Relaxed point defects in AgCuHgSnSe4 (I-4)

Each is one defect in a periodic cell, named by the atoms that it adds and removes. Nearby atoms may have rearranged, and its site needn't be the most stable one. Unless it was free, the lattice is the bulk crystal's, which may come from another functional.

One interstitial Li atom (Ag16Cu16Hg16LiSe64Sn16, charge +1), relaxed in r2SCAN:
129
Lattice="11.7131 11.7131 0 -11.7131 11.7131 0 0 11.7131 12.3004" pbc="T T T"
Ag 0.02 5.853 0.002
Hg -2.944 8.757 0.01
Hg 2.907 8.763 -0.001
Ag -11.686 11.709 0.004
Ag -5.866 11.679 0.008
Ag 0.002 11.686 0.01
Ag 5.843 11.708 0.011
Hg -8.798 14.609 0.005
Hg 2.914 14.608 0
Ag 0.034 17.531 0.012
Ag 5.857 17.546 0.017
Hg 2.922 20.46 0
Se 7.187 13.312 1.631
Se -1.361 15.983 1.608
Se -1.377 4.379 1.661
Se -4.509 7.376 1.677
Se 1.367 7.38 1.681
Se -7.255 10.202 1.662
Se -1.383 10.207 1.662
Se 4.49 10.197 1.657
Se -10.368 13.237 1.68
Se -4.512 13.207 1.684
Se 1.382 13.203 1.676
Se -7.235 16.056 1.663
Se 4.436 16.087 1.661
Se -4.438 19.038 1.71
Se 1.334 19.1 1.676
Se -1.456 21.97 1.699
Cu 0.016 2.985 3.079
Sn -2.933 5.879 3.083
Sn 2.951 5.88 3.075
Cu -5.864 8.802 3.082
Cu -0.002 8.799 3.08
Sn -2.927 11.711 3.086
Sn 2.94 11.696 3.084
Sn 8.764 11.903 3.091
Cu -5.883 14.617 3.084
Cu 0.002 14.603 3.065
Cu 5.841 14.712 3.067
Sn -2.911 17.395 3.089
Sn 2.911 17.606 3.085
Cu -5.826 20.531 3.092
Li -2.937 20.492 3.145
Cu -0.04 20.491 3.101
Sn 2.903 23.419 3.074
Se -1.406 7.424 4.489
Se -4.429 10.151 4.499
Se 1.428 10.153 4.502
Se -7.289 13.247 4.488
Se -1.398 13.255 4.497
Se 4.444 13.303 4.462
Se -4.463 15.943 4.533
Se -10.259 16.038 4.493
Se 1.423 15.992 4.468
Se 7.271 16.038 4.5
Se -1.4 18.988 4.497
Se -7.225 19.134 4.481
Se 4.447 19.139 4.495
Se 1.387 21.869 4.49
Se -4.444 22.014 4.506
Se -1.378 25.063 4.523
Ag -8.789 20.43 6.122
Ag -2.92 20.479 6.084
Ag 2.94 20.515 6.127
Ag 2.936 26.329 6.147
Hg -0.018 29.252 6.147
Hg -0.004 11.676 6.175
Ag -2.902 14.576 6.176
Ag 2.928 14.62 6.161
Ag 8.762 14.657 6.175
Hg -5.872 17.542 6.173
Hg 5.83 17.543 6.174
Ag 8.792 20.47 6.157
Hg -0.009 23.399 6.172
Hg 5.845 23.389 6.15
Hg 5.654 11.823 6.295
Hg 0.179 17.382 6.326
Se -1.577 10.294 7.835
Se -4.322 13.122 7.82
Se 1.542 13.14 7.82
Se -7.435 16.148 7.822
Se 4.275 16.154 7.836
Se -10.173 18.985 7.81
Se -4.303 19.019 7.786
Se 1.592 19.042 7.837
Se 7.4 18.996 7.818
Se -1.589 21.995 7.803
Se 4.282 22.019 7.83
Se -4.316 24.867 7.825
Se 1.547 24.857 7.806
Se -1.569 27.881 7.833
Se -1.587 16.134 7.854
Se -7.486 21.962 7.853
Sn 0.008 8.793 9.225
Cu -2.931 11.724 9.233
Sn -5.858 14.65 9.227
Cu -8.789 17.578 9.224
Cu -2.939 17.61 9.217
Cu 8.781 17.587 9.232
Sn -5.852 20.498 9.241
Sn -0.012 20.518 9.239
Sn 5.848 20.505 9.226
Cu -2.936 23.422 9.213
Cu 2.924 23.445 9.227
Sn -0.002 26.362 9.226
Cu 2.906 11.726 9.252
Sn -0.002 14.633 9.257
Sn 5.85 14.661 9.251
Cu 2.937 17.586 9.254
Se -4.352 16.233 10.619
Se 1.519 16.203 10.644
Se -7.359 18.933 10.642
Se -1.502 18.946 10.646
Se -4.341 22.063 10.64
Se 1.52 22.069 10.636
Se 7.35 22.083 10.638
Se -7.36 24.797 10.649
Se -1.49 24.771 10.62
Se 4.353 24.805 10.641
Se -4.323 27.914 10.646
Se 1.525 27.909 10.632
Se -1.471 30.632 10.645
Se -1.515 13.08 10.662
Se 4.364 18.948 10.661
Se -10.205 22.054 10.655
Hg 8.767 20.467 12.203
Hg -2.916 14.688 12.269
Hg -2.969 26.246 12.27
Ag -5.875 29.23 12.292

One interstitial Mg atom (Ag6Cu6Hg6MgSe24Sn6, charge +2), relaxed in r2SCAN:
49
Lattice="2.9283 -8.7849 -6.1502 2.9283 8.7849 -6.1502 8.7849 -2.9283 6.1502" pbc="T T T"
Cu 5.839 -2.913 -9.221
Sn 8.785 -0.021 -9.213
Se 4.46 -4.461 -7.816
Se 7.234 -1.536 -7.813
Se 4.519 1.663 -7.781
Ag 8.742 -2.859 -6.165
Ag 8.732 2.852 -6.21
Hg 5.876 0.022 -6.126
Ag 2.973 2.918 -6.084
Hg 6.117 -6.084 -5.896
Se 10.116 -1.313 -4.568
Se 4.273 -7.309 -4.476
Se 7.483 -4.39 -4.469
Se 13.18 -4.348 -4.472
Se 4.341 -1.451 -4.524
Se 7.377 1.455 -4.461
Se 4.296 4.481 -4.493
Cu 2.963 -5.789 -3.106
Cu 8.83 -5.844 -3.067
Sn 5.857 -2.938 -3.062
Sn 11.702 -2.636 -3.067
Cu 2.934 -0.1 -3.119
Cu 8.804 0.082 -3.099
Sn 5.815 2.961 -3.071
Cu 8.758 5.801 -3.067
Mg 11.716 -5.859 -3.03
Se 7.376 -7.207 -1.701
Se 4.352 -4.471 -1.656
Se 10.21 -4.31 -1.675
Se 7.402 -1.344 -1.707
Se 10.28 1.318 -1.665
Se 4.277 1.376 -1.72
Se 10.12 -10.421 -1.61
Se 1.55 -1.409 -1.65
Se 7.299 4.519 -1.634
Hg 8.801 2.913 -0.22
Ag 11.734 -5.829 -0.061
Ag 5.758 -0.051 -0.114
Ag 0.082 0.021 -0.072
Hg 8.796 -8.673 -0.016
Hg 2.984 -2.922 0.041
Hg 8.434 -2.781 0.201
Se 10.378 -7.331 1.623
Se 10.376 -1.625 1.598
Se 7.139 -4.47 1.686
Se 4.523 -1.491 1.676
Se 7.328 1.397 1.674
Sn 8.83 -5.86 3.076
Sn 8.816 -0.274 3.121

One interstitial Mg atom (Ag6Cu6Hg6MgSe24Sn6), relaxed in r2SCAN:
49
Lattice="2.9283 -8.7849 -6.1502 2.9283 8.7849 -6.1502 8.7849 -2.9283 6.1502" pbc="T T T"
Cu 5.819 -2.945 -9.157
Se 4.524 1.699 -7.862
Se 4.47 -4.517 -7.834
Se 7.251 -1.5 -7.81
Ag 3.078 -2.971 -6.204
Hg 5.799 0.058 -6.173
Ag 8.771 -2.829 -6.148
Ag 8.753 2.879 -6.144
Hg 5.961 5.79 -6.068
Hg 6.071 -5.972 -5.978
Se 9.976 -7.07 -4.61
Se 4.307 -7.266 -4.473
Se 7.512 -4.396 -4.479
Se 4.324 -1.395 -4.504
Se 10.108 -1.293 -4.502
Se 7.344 1.449 -4.46
Se 4.252 4.478 -4.502
Se 13.14 -4.408 -4.425
Cu 2.983 -5.721 -3.14
Sn 5.88 -2.919 -3.133
Sn 11.697 -2.682 -3.062
Sn 5.768 2.953 -3.075
Sn 5.876 -8.757 -3.043
Mg 11.672 -6.009 -3.04
Cu 8.778 -5.757 -2.991
Cu 2.94 -0.196 -2.974
Cu 8.752 0.081 -3.047
Se 7.25 4.597 -1.759
Se 4.398 -4.467 -1.662
Se 7.407 -1.393 -1.656
Se 4.274 1.353 -1.695
Se 7.393 -7.195 -1.638
Se 10.26 -4.367 -1.637
Se 1.537 -1.464 -1.572
Se 10.203 1.403 -1.644
Se 10.111 -10.567 -1.455
Hg 8.583 2.951 -0.222
Hg 8.862 -8.786 -0.05
Ag 5.811 -0.039 -0.104
Ag 11.717 0.025 -0.023
Ag 0.111 -0.044 0.05
Hg 8.688 -2.762 0.189
Se 10.711 -1.821 1.495
Se 10.346 -7.296 1.614
Se 7.186 -4.381 1.665
Se 4.524 -1.452 1.677
Sn 8.725 -0.434 2.838
Sn 8.795 -5.839 3.078
Cu 5.87 -2.913 3.063

One interstitial Mg atom (Ag6Cu6Hg6MgSe24Sn6, charge +1, atomic moments summing to 0.7 μB), relaxed in r2SCAN:
49
Lattice="2.9283 -8.7849 -6.1502 2.9283 8.7849 -6.1502 8.7849 -2.9283 6.1502" pbc="T T T"
Cu 5.838 -2.911 -9.21
Se 4.501 -4.452 -7.81
Se 7.245 -1.508 -7.821
Se 4.517 1.681 -7.821
Ag 3.004 -2.951 -6.208
Ag 8.754 -2.831 -6.163
Hg 5.832 0.037 -6.153
Ag 8.76 2.851 -6.163
Ag 2.942 2.944 -6.147
Hg 6.104 -6.034 -5.939
Se 4.296 -7.279 -4.468
Se 7.5 -4.385 -4.48
Se 13.144 -4.369 -4.459
Se 4.339 -1.441 -4.52
Se 10.103 -1.294 -4.532
Se 7.348 1.452 -4.463
Se 4.27 4.481 -4.511
Sn 5.876 -8.775 -3.054
Cu 8.81 -5.805 -3.051
Cu 2.969 -5.749 -3.114
Sn 5.872 -2.935 -3.087
Sn 11.692 -2.655 -3.069
Cu 2.937 -0.159 -3.08
Cu 8.773 0.091 -3.072
Sn 5.78 2.96 -3.078
Cu 8.774 5.835 -3.08
Mg 11.708 -5.922 -3.028
Se 7.395 -7.199 -1.672
Se 10.233 -4.335 -1.659
Se 7.406 -1.365 -1.684
Se 4.266 1.36 -1.722
Se 10.231 1.376 -1.656
Se 7.264 4.558 -1.702
Se 4.385 -4.481 -1.65
Se 1.551 -1.435 -1.619
Se 10.1 -10.536 -1.5
Hg 8.645 2.914 -0.211
Ag 5.776 -0.045 -0.121
Hg 8.835 -8.741 -0.039
Ag 0.117 -0.031 0.012
Hg 3.012 -2.958 0.056
Hg 8.568 -2.777 0.191
Se 10.528 -1.704 1.546
Se 10.356 -7.318 1.624
Se 7.207 1.528 1.621
Se 7.165 -4.423 1.677
Se 4.526 -1.47 1.675
Sn 8.812 -5.847 3.079
Sn 8.786 -0.345 3.052

One interstitial C atom (Ag6CCu6Hg6Se24Sn6, charge +2), loosely relaxed in r2SCAN:
49
Lattice="2.9283 -8.7849 -6.1502 2.9283 8.7849 -6.1502 8.7849 -2.9283 6.1502" pbc="T T T"
Cu 5.91 -2.915 -9.234
Sn 8.748 0.006 -8.973
Cu 6.135 2.689 -9.004
Se 4.312 -4.131 -7.87
Se 4.468 1.485 -7.777
Se 7.291 -1.674 -7.691
Hg 6.228 -5.296 -6.566
Ag 2.945 2.933 -6.187
Ag 8.813 -3.123 -6.074
Hg 5.863 -0.086 -6.083
Hg 5.731 5.999 -6.064
Hg 11.774 -0.016 -6.012
Se 4.131 -7.128 -5.409
Se 13.299 -4.45 -4.506
Se 10.144 -1.492 -4.497
Se 4.26 -1.435 -4.464
Se 7.451 1.388 -4.518
Se 4.295 4.408 -4.504
Se 7.375 -4.525 -4.366
C 4.351 -7.338 -3.692
Sn 11.716 -2.971 -3.096
Sn 5.838 -2.899 -3.05
Cu 8.787 -0.045 -3.091
Cu 2.951 0.091 -3.108
Sn 5.922 2.921 -3.136
Sn 11.691 2.917 -3.108
Cu 8.868 -5.95 -3.024
Se 10.088 -10.255 -1.765
Se 10.183 -4.469 -1.658
Se 1.536 -1.357 -1.748
Se 10.218 1.323 -1.703
Se 4.367 1.425 -1.691
Se 7.397 4.471 -1.678
Se 7.432 -7.235 -1.561
Se 4.331 -4.406 -1.578
Se 7.32 -1.322 -1.645
Ag 11.375 5.601 -0.34
Ag 5.842 -5.867 -0.03
Hg 8.728 -2.898 -0.024
Ag 5.782 0.021 0.033
Hg 8.827 2.866 -0.043
Ag 11.569 -5.835 0.095
Se 7.205 -4.341 1.637
Se 10.347 -1.504 1.604
Se 7.246 1.499 1.616
Se 4.375 -1.406 1.73
Se 10.375 -7.417 1.78
Cu 5.801 -2.928 2.999
Sn 8.809 0.006 3.019

One interstitial C atom (Ag6CCu6Hg6Se24Sn6, charge +4), loosely relaxed in r2SCAN:
49
Lattice="2.9283 -8.7849 -6.1502 2.9283 8.7849 -6.1502 8.7849 -2.9283 6.1502" pbc="T T T"
Cu 5.779 2.961 -9.256
Cu 5.936 -2.975 -9.189
Sn 8.542 0.278 -9.007
Se 4.545 -4.356 -7.787
Se 7.21 -1.543 -7.773
Se 4.401 1.571 -7.824
Hg 5.675 5.457 -6.581
Ag 3.009 -2.955 -6.239
Ag 8.816 -2.894 -6.211
Hg 5.736 0.024 -6.126
Ag 2.972 2.969 -6.12
Hg 5.93 -5.909 -6.045
Hg 11.751 -0.027 -6.015
Ag 8.783 3.049 -5.938
Ag 2.973 8.428 -5.91
Se 4.168 -7.236 -4.55
Se 7.519 -4.449 -4.537
Se 4.278 -1.458 -4.493
Se 10.134 -1.447 -4.488
Se 7.44 1.35 -4.514
Se 4.393 4.485 -4.518
Se 13.109 -4.679 -4.377
Se 9.681 -7.869 -4.05
Sn 5.992 2.976 -3.155
Sn 5.926 -2.931 -3.141
Sn 11.682 -2.943 -3.077
Cu 3.007 0.04 -3.09
Cu 8.877 0.071 -3.074
Cu 8.605 -5.872 -2.907
Se 7.435 4.789 -1.892
Se 4.511 -4.634 -1.772
Se 10.216 -4.578 -1.689
Se 7.499 -1.404 -1.735
Se 1.564 -1.337 -1.666
Se 10.288 1.414 -1.678
Se 4.422 1.453 -1.73
Se 10.348 -10.451 -1.369
Se 7.311 -7.209 -1.439
Hg 9.122 3.442 -0.489
Ag 5.814 -0.131 -0.288
Hg 8.869 -2.951 -0.055
Se 10.389 -7.287 1.622
Se 10.394 -1.524 1.635
Se 7.292 -4.217 1.663
Se 4.21 -1.22 1.651
C 6.055 -0.834 1.913
Sn 8.831 -5.797 3.001
Cu 6.089 -2.478 2.973
Sn 8.946 -0.197 3.287

One interstitial C atom (Ag6CCu6Hg6Se24Sn6), relaxed in r2SCAN:
49
Lattice="2.9283 -8.7849 -6.1502 2.9283 8.7849 -6.1502 8.7849 -2.9283 6.1502" pbc="T T T"
Cu 5.968 -2.83 -9.252
Cu 6.262 2.566 -9.105
Sn 8.72 0.035 -9.029
Se 4.296 -4.055 -7.949
Se 4.488 1.542 -7.752
Se 7.312 -1.669 -7.64
Hg 6.018 -5.294 -6.495
Ag 8.706 2.963 -6.184
Hg 5.832 -0.088 -6.09
Ag 8.804 -3.137 -6.007
Hg 11.721 0.06 -5.99
Se 4.684 -7.661 -5.69
Se 13.323 -4.362 -4.489
Se 10.145 -1.482 -4.459
Se 7.426 1.392 -4.503
Se 4.294 4.432 -4.502
Se 7.325 -4.555 -4.354
Se 4.241 -1.432 -4.434
C 4.455 -7.348 -3.924
Cu 8.732 5.824 -3.163
Cu 8.765 -0.039 -3.061
Sn 5.907 2.942 -3.128
Cu 8.855 -5.938 -2.995
Sn 5.792 -2.938 -3.018
Sn 11.743 -2.915 -3.032
Cu 2.906 0.062 -3.024
Se 9.992 -10.178 -1.819
Se 1.433 -1.389 -1.719
Se 10.202 1.349 -1.682
Se 4.359 1.478 -1.686
Se 7.384 4.485 -1.669
Se 4.245 -4.414 -1.584
Se 10.193 -4.449 -1.636
Se 7.302 -1.357 -1.634
Se 7.417 -7.212 -1.533
Ag 11.234 5.73 -0.376
Hg 8.727 -2.907 0.025
Ag 11.707 0.006 -0.015
Ag 5.79 0.063 0.014
Hg 8.859 2.955 -0.014
Ag 11.573 -5.881 0.115
Hg 2.845 -2.75 0.093
Se 7.224 -4.404 1.644
Se 7.247 1.549 1.607
Se 10.322 -1.488 1.659
Se 4.428 -1.426 1.709
Se 10.454 -7.523 1.803
Sn 8.81 -5.937 3.017
Sn 8.768 0.033 3.045

One interstitial C atom (Ag6CCu6Hg6Se24Sn6, charge +1, atomic moments summing to 0.7 μB), relaxed in r2SCAN:
49
Lattice="2.9283 -8.7849 -6.1502 2.9283 8.7849 -6.1502 8.7849 -2.9283 6.1502" pbc="T T T"
Cu 5.942 -2.897 -9.232
Sn 8.743 0.042 -9.051
Cu 6.14 2.64 -8.955
Se 4.34 -4.13 -7.887
Se 7.315 -1.635 -7.709
Se 4.424 1.486 -7.727
Hg 6.239 -5.326 -6.57
Ag 8.786 -3.117 -6.063
Hg 5.862 -0.099 -6.099
Hg 5.748 6.004 -6.075
Hg 11.764 -0.009 -6.022
Se 4.097 -7.071 -5.465
Se 13.298 -4.437 -4.482
Se 10.148 -1.496 -4.493
Se 4.259 -1.442 -4.464
Se 7.45 1.382 -4.531
Se 4.308 4.411 -4.5
Se 7.371 -4.545 -4.358
C 4.363 -7.311 -3.738
Sn 11.718 -2.955 -3.069
Cu 8.796 -0.038 -3.098
Cu 2.94 0.073 -3.089
Sn 5.935 2.919 -3.149
Cu 8.861 -5.968 -3.007
Sn 5.823 -2.92 -3.046
Se 10.067 -10.254 -1.786
Se 10.19 -4.48 -1.651
Se 1.503 -1.363 -1.733
Se 7.338 -1.343 -1.662
Se 10.204 1.349 -1.698
Se 4.386 1.418 -1.708
Se 7.384 4.477 -1.68
Se 7.422 -7.246 -1.557
Se 4.324 -4.408 -1.556
Ag 11.342 5.622 -0.326
Ag 5.859 -5.846 -0.014
Hg 8.738 -2.908 -0.014
Ag 5.81 0.009 0.009
Ag 11.69 0.028 -0.008
Hg 8.826 2.91 -0.033
Ag 11.581 -5.874 0.094
Se 10.332 -1.502 1.633
Se 7.249 1.506 1.613
Se 7.229 -4.355 1.654
Se 4.397 -1.41 1.695
Se 10.396 -7.46 1.791
Sn 8.788 -5.89 3.039
Cu 5.789 -2.932 2.988
Sn 8.794 0.012 3.033

One interstitial C atom (Ag6CCu6Hg6Se24Sn6, charge +3, atomic moments summing to 0.8 μB), loosely relaxed in r2SCAN:
49
Lattice="2.9283 -8.7849 -6.1502 2.9283 8.7849 -6.1502 8.7849 -2.9283 6.1502" pbc="T T T"
Cu 5.785 2.955 -9.253
Cu 5.934 -2.972 -9.182
Sn 8.545 0.274 -8.994
Se 4.547 -4.36 -7.791
Se 7.205 -1.53 -7.768
Se 4.397 1.57 -7.824
Hg 5.684 5.461 -6.57
Ag 3.009 -2.965 -6.227
Ag 8.808 -2.905 -6.206
Hg 5.917 -5.916 -6.051
Hg 5.726 0.033 -6.115
Ag 2.971 2.984 -6.112
Hg 11.733 -0.037 -6.036
Ag 8.773 3.037 -5.935
Ag 2.951 8.415 -5.903
Se 4.169 -7.256 -4.539
Se 7.504 -4.456 -4.533
Se 4.288 -1.473 -4.487
Se 10.126 -1.445 -4.485
Se 7.42 1.369 -4.501
Se 4.393 4.503 -4.511
Se 13.091 -4.685 -4.366
Se 9.715 -7.863 -4.066
Sn 5.93 -2.928 -3.141
Sn 11.675 -2.936 -3.071
Cu 3.006 0.026 -3.095
Cu 8.864 0.072 -3.077
Sn 5.984 2.992 -3.142
Cu 8.608 -5.865 -2.913
Se 7.432 4.798 -1.891
Se 4.512 -4.633 -1.769
Se 10.229 -4.576 -1.69
Se 7.497 -1.411 -1.729
Se 1.569 -1.334 -1.654
Se 10.287 1.421 -1.682
Se 4.414 1.462 -1.735
Se 10.362 -10.443 -1.378
Se 7.312 -7.195 -1.448
Hg 9.125 3.448 -0.495
Ag 5.799 -0.129 -0.302
Hg 8.875 -2.969 -0.058
Se 10.381 -7.305 1.623
Se 10.4 -1.531 1.629
Se 7.303 -4.233 1.663
Se 4.221 -1.203 1.65
C 6.079 -0.833 1.885
Sn 8.845 -5.8 3.01
Cu 6.112 -2.472 2.951
Sn 8.961 -0.194 3.266

One interstitial Fe atom (Ag6Cu6FeHg6Se24Sn6, charge +2, atomic moments summing to 3.7 μB), relaxed in r2SCAN:
49
Lattice="2.9283 -8.7849 -6.1502 2.9283 8.7849 -6.1502 8.7849 -2.9283 6.1502" pbc="T T T"
Cu 5.74 -2.888 -9.206
Sn 8.777 0.004 -9.204
Se 4.416 -4.441 -7.836
Se 7.2 -1.512 -7.822
Se 4.497 1.726 -7.767
Ag 8.716 2.849 -6.19
Ag 8.703 -2.809 -6.141
Hg 5.829 0.056 -6.141
Ag 2.961 8.735 -6.117
Ag 2.955 2.937 -6.023
Hg 6.118 -6.082 -5.882
Se 10.083 -1.247 -4.569
Se 4.254 -7.292 -4.466
Se 7.498 -4.394 -4.451
Se 4.347 -1.457 -4.514
Se 4.27 4.541 -4.472
Se 13.065 -4.375 -4.417
Se 7.336 1.474 -4.445
Cu 8.903 -5.852 -3.073
Cu 2.958 -5.758 -3.096
Sn 5.873 -2.931 -3.05
Sn 11.671 -2.58 -3.06
Cu 2.925 -0.13 -3.103
Cu 8.785 0.131 -3.077
Sn 5.774 2.992 -3.073
Cu 8.755 5.814 -3.053
Fe 11.703 -5.879 -2.982
Se 7.374 -7.174 -1.706
Se 10.251 -4.336 -1.7
Se 7.415 -1.337 -1.69
Se 4.255 1.388 -1.719
Se 10.12 -10.455 -1.565
Se 4.357 -4.451 -1.643
Se 1.526 -1.396 -1.62
Se 10.279 1.329 -1.637
Se 7.254 4.557 -1.629
Hg 8.768 2.943 -0.264
Ag 11.741 -5.825 -0.068
Ag 5.762 -0.026 -0.112
Hg 8.797 -8.662 -0.037
Hg 2.997 -2.897 0.052
Hg 8.455 -2.817 0.186
Se 10.371 -7.309 1.624
Se 10.384 -1.658 1.601
Se 7.128 -4.465 1.7
Se 4.534 -1.458 1.692
Se 7.381 1.425 1.718
Sn 8.825 -5.851 3.087
Sn 8.812 -0.309 3.128

One interstitial Fe atom (Ag6Cu6FeHg6Se24Sn6, charge +4, atomic moments summing to 3.7 μB), loosely relaxed in r2SCAN:
49
Lattice="2.9283 -8.7849 -6.1502 2.9283 8.7849 -6.1502 8.7849 -2.9283 6.1502" pbc="T T T"
Cu 5.777 -2.891 -9.23
Sn 8.764 -0.01 -9.184
Se 4.401 -4.378 -7.857
Se 7.183 -1.518 -7.812
Se 4.507 1.655 -7.76
Ag 2.956 -2.887 -6.193
Ag 8.745 2.874 -6.225
Ag 8.672 -2.818 -6.149
Hg 5.88 0.044 -6.066
Ag 3.005 2.941 -6.057
Hg 6.137 -6.112 -5.859
Se 10.079 -1.316 -4.557
Se 4.238 -7.307 -4.463
Se 4.319 -1.436 -4.497
Se 4.293 4.527 -4.49
Se 7.459 -4.387 -4.445
Se 13.099 -4.419 -4.446
Se 7.383 1.499 -4.447
Cu 8.859 -5.853 -3.083
Cu 2.947 -5.789 -3.075
Sn 11.679 -2.619 -3.056
Cu 2.875 -0.099 -3.12
Cu 8.794 0.106 -3.083
Sn 5.788 2.989 -3.065
Fe 11.692 -5.864 -3.03
Sn 5.829 -2.937 -3.045
Cu 8.755 5.823 -3.042
Se 7.38 -7.19 -1.686
Se 10.235 -4.392 -1.704
Se 7.394 -1.347 -1.7
Se 10.292 1.294 -1.651
Se 4.229 1.404 -1.733
Se 10.105 -10.426 -1.566
Se 4.314 -4.473 -1.621
Se 1.539 -1.393 -1.612
Se 7.251 4.578 -1.62
Hg 8.79 2.938 -0.346
Ag 5.737 -0.02 -0.15
Hg 8.768 -8.665 0.025
Ag 0.047 -0.01 -0.02
Hg 3.013 -2.866 0.082
Hg 8.376 -2.75 0.242
Se 10.382 -7.328 1.635
Se 10.359 -1.602 1.591
Se 7.118 -4.473 1.717
Se 4.556 -1.436 1.696
Se 7.354 1.471 1.704
Sn 8.834 -5.857 3.098
Sn 8.791 -0.283 3.124

One interstitial Fe atom (Ag6Cu6FeHg6Se24Sn6, atomic moments summing to 3.7 μB), relaxed in r2SCAN:
49
Lattice="2.9283 -8.7849 -6.1502 2.9283 8.7849 -6.1502 8.7849 -2.9283 6.1502" pbc="T T T"
Cu 5.777 2.858 -9.288
Cu 5.919 -2.924 -9.246
Se 4.551 -4.3 -7.812
Se 7.27 -1.528 -7.824
Se 4.401 1.578 -7.781
Ag 8.748 -2.908 -6.151
Hg 5.894 -5.88 -6.107
Hg 5.841 -0.011 -6.129
Ag 2.928 2.901 -6.038
Se 4.266 -1.442 -4.581
Se 4.291 -7.293 -4.511
Se 7.392 -4.425 -4.525
Se 10.156 -1.39 -4.532
Se 7.442 1.434 -4.525
Se 4.363 4.453 -4.516
Se 13.299 -4.387 -4.428
Sn 5.851 -8.792 -3.111
Cu 8.686 -5.857 -3.123
Sn 11.692 -2.861 -3.075
Cu 3.075 0.001 -3.11
Cu 8.826 0.046 -3.142
Sn 5.894 2.93 -3.105
Sn 5.813 -2.918 -3.009
Sn 11.757 2.884 -2.973
Se 10.221 -4.553 -1.784
Se 7.361 -7.248 -1.692
Se 4.246 -4.588 -1.718
Se 1.617 -1.254 -1.692
Se 4.387 1.397 -1.687
Se 7.347 4.555 -1.704
Se 10.129 -10.382 -1.589
Se 7.533 -1.263 -1.563
Se 10.014 1.283 -1.428
Ag 11.745 -5.867 -0.112
Ag 5.86 -5.799 -0.067
Hg 8.663 -3.271 -0.108
Hg 2.954 -2.92 -0.123
Hg 8.821 -8.654 0.049
Ag 0.034 -0.045 -0.029
Ag 5.823 -0.008 0.009
Hg 8.769 3.213 0.036
Fe 8.755 -0.068 0.165
Se 10.444 -7.334 1.598
Se 4.463 -1.528 1.63
Se 7.196 -4.37 1.679
Se 10.195 -1.542 1.685
Se 7.334 1.434 1.695
Cu 5.868 -2.893 3.045
Sn 8.802 -0.042 3.303

One interstitial Fe atom (Ag6Cu6FeHg6Se24Sn6, charge -2, atomic moments summing to 2.1 μB), loosely relaxed in r2SCAN:
49
Lattice="2.9283 -8.7849 -6.1502 2.9283 8.7849 -6.1502 8.7849 -2.9283 6.1502" pbc="T T T"
Cu 5.855 -2.96 -9.253
Sn 8.759 -0.039 -9.272
Cu 5.747 2.813 -9.283
Se 4.417 -4.384 -7.942
Se 7.202 -1.516 -7.842
Se 4.309 1.615 -7.774
Hg 5.825 -5.862 -6.255
Hg 5.888 5.676 -6.255
Ag 8.701 -2.918 -6.193
Ag 8.71 2.95 -6.192
Hg 5.673 -0.003 -6.133
Se 7.328 -4.475 -4.632
Se 4.377 -1.697 -4.617
Se 10.205 -1.413 -4.624
Se 4.31 -7.287 -4.517
Se 13.303 -4.328 -4.456
Se 7.395 1.354 -4.527
Se 4.331 4.386 -4.492
Se 9.982 -7.035 -4.383
Cu 8.8 -0.104 -3.225
Sn 11.646 -2.877 -3.06
Sn 5.894 2.88 -3.078
Cu 8.514 -5.673 -2.982
Cu 3.325 -0.302 -3.033
Sn 6.036 -2.901 -2.862
Sn 11.75 2.868 -2.929
Se 4.265 -4.64 -1.772
Se 7.347 4.622 -1.794
Se 7.31 -7.278 -1.66
Se 10.122 -4.45 -1.706
Se 4.436 1.31 -1.661
Se 1.687 -1.346 -1.63
Se 9.962 1.26 -1.511
Se 7.796 -0.982 -1.198
Ag 11.647 -5.922 -0.189
Hg 8.965 -8.706 -0.107
Ag 0.087 0.004 -0.087
Hg 8.674 3.341 0.035
Hg 8.819 -3.004 0.176
Ag 5.796 0.034 0.178
Ag 11.457 0.01 0.185
Fe 8.593 0.687 0.369
Se 10.416 -7.366 1.607
Se 7.223 -4.444 1.641
Se 4.429 -1.59 1.633
Se 10.659 -1.878 1.78
Sn 8.959 -0.157 2.811
Cu 5.971 -2.881 2.982
Se 7.377 -1.547 4.387

One interstitial Fe atom (Ag6Cu6FeHg6Se24Sn6, charge -4, atomic moments summing to 3.7 μB), loosely relaxed in r2SCAN:
49
Lattice="2.9283 -8.7849 -6.1502 2.9283 8.7849 -6.1502 8.7849 -2.9283 6.1502" pbc="T T T"
Cu 5.743 -2.945 -9.123
Se 4.378 -4.441 -7.891
Se 7.258 -1.541 -7.873
Se 4.509 1.536 -7.904
Hg 5.943 -5.955 -6.31
Ag 3.143 2.97 -6.221
Ag 8.852 -2.803 -6.116
Hg 5.995 0.15 -6.147
Ag 8.639 3.056 -6.034
Se 4.342 -7.265 -4.579
Se 13.452 -4.533 -4.583
Se 7.254 -4.294 -4.559
Se 4.353 -1.388 -4.585
Se 9.902 -1.061 -4.457
Se 4.151 4.643 -4.523
Se 9.751 -6.992 -4.423
Se 7.748 1.096 -4.42
Sn 11.753 -2.772 -3.462
Sn 6.03 3.005 -3.451
Cu 2.902 -5.863 -3.189
Sn 5.85 -8.772 -3.125
Cu 8.433 -5.627 -3.003
Sn 5.692 -2.94 -3.021
Cu 3.279 0.07 -2.987
Sn 11.757 2.695 -2.733
Cu 8.599 -0.219 -2.596
Se 10.31 -4.504 -1.954
Se 1.634 -1.144 -1.806
Se 4.652 1.479 -1.723
Se 7.341 4.62 -1.736
Se 10.101 -10.181 -1.623
Se 7.194 -7.149 -1.624
Se 4.161 -4.503 -1.613
Se 7.429 -1.87 -1.368
Se 9.667 1.128 -1.01
Ag 11.784 -5.78 -0.187
Ag 6.194 0.022 -0.075
Hg 2.705 -2.739 -0.037
Hg 8.762 -8.604 0.074
Hg 8.467 3.25 0.217
Hg 9.151 -3.798 0.253
Fe 9.002 -0.681 0.318
Se 10.751 -1.915 1.345
Se 10.473 -7.26 1.553
Se 4.506 -1.42 1.58
Se 7.235 -4.436 1.838
Sn 8.567 0.068 2.793
Cu 5.88 -2.79 3.057
Ag 8.748 -2.895 6.001
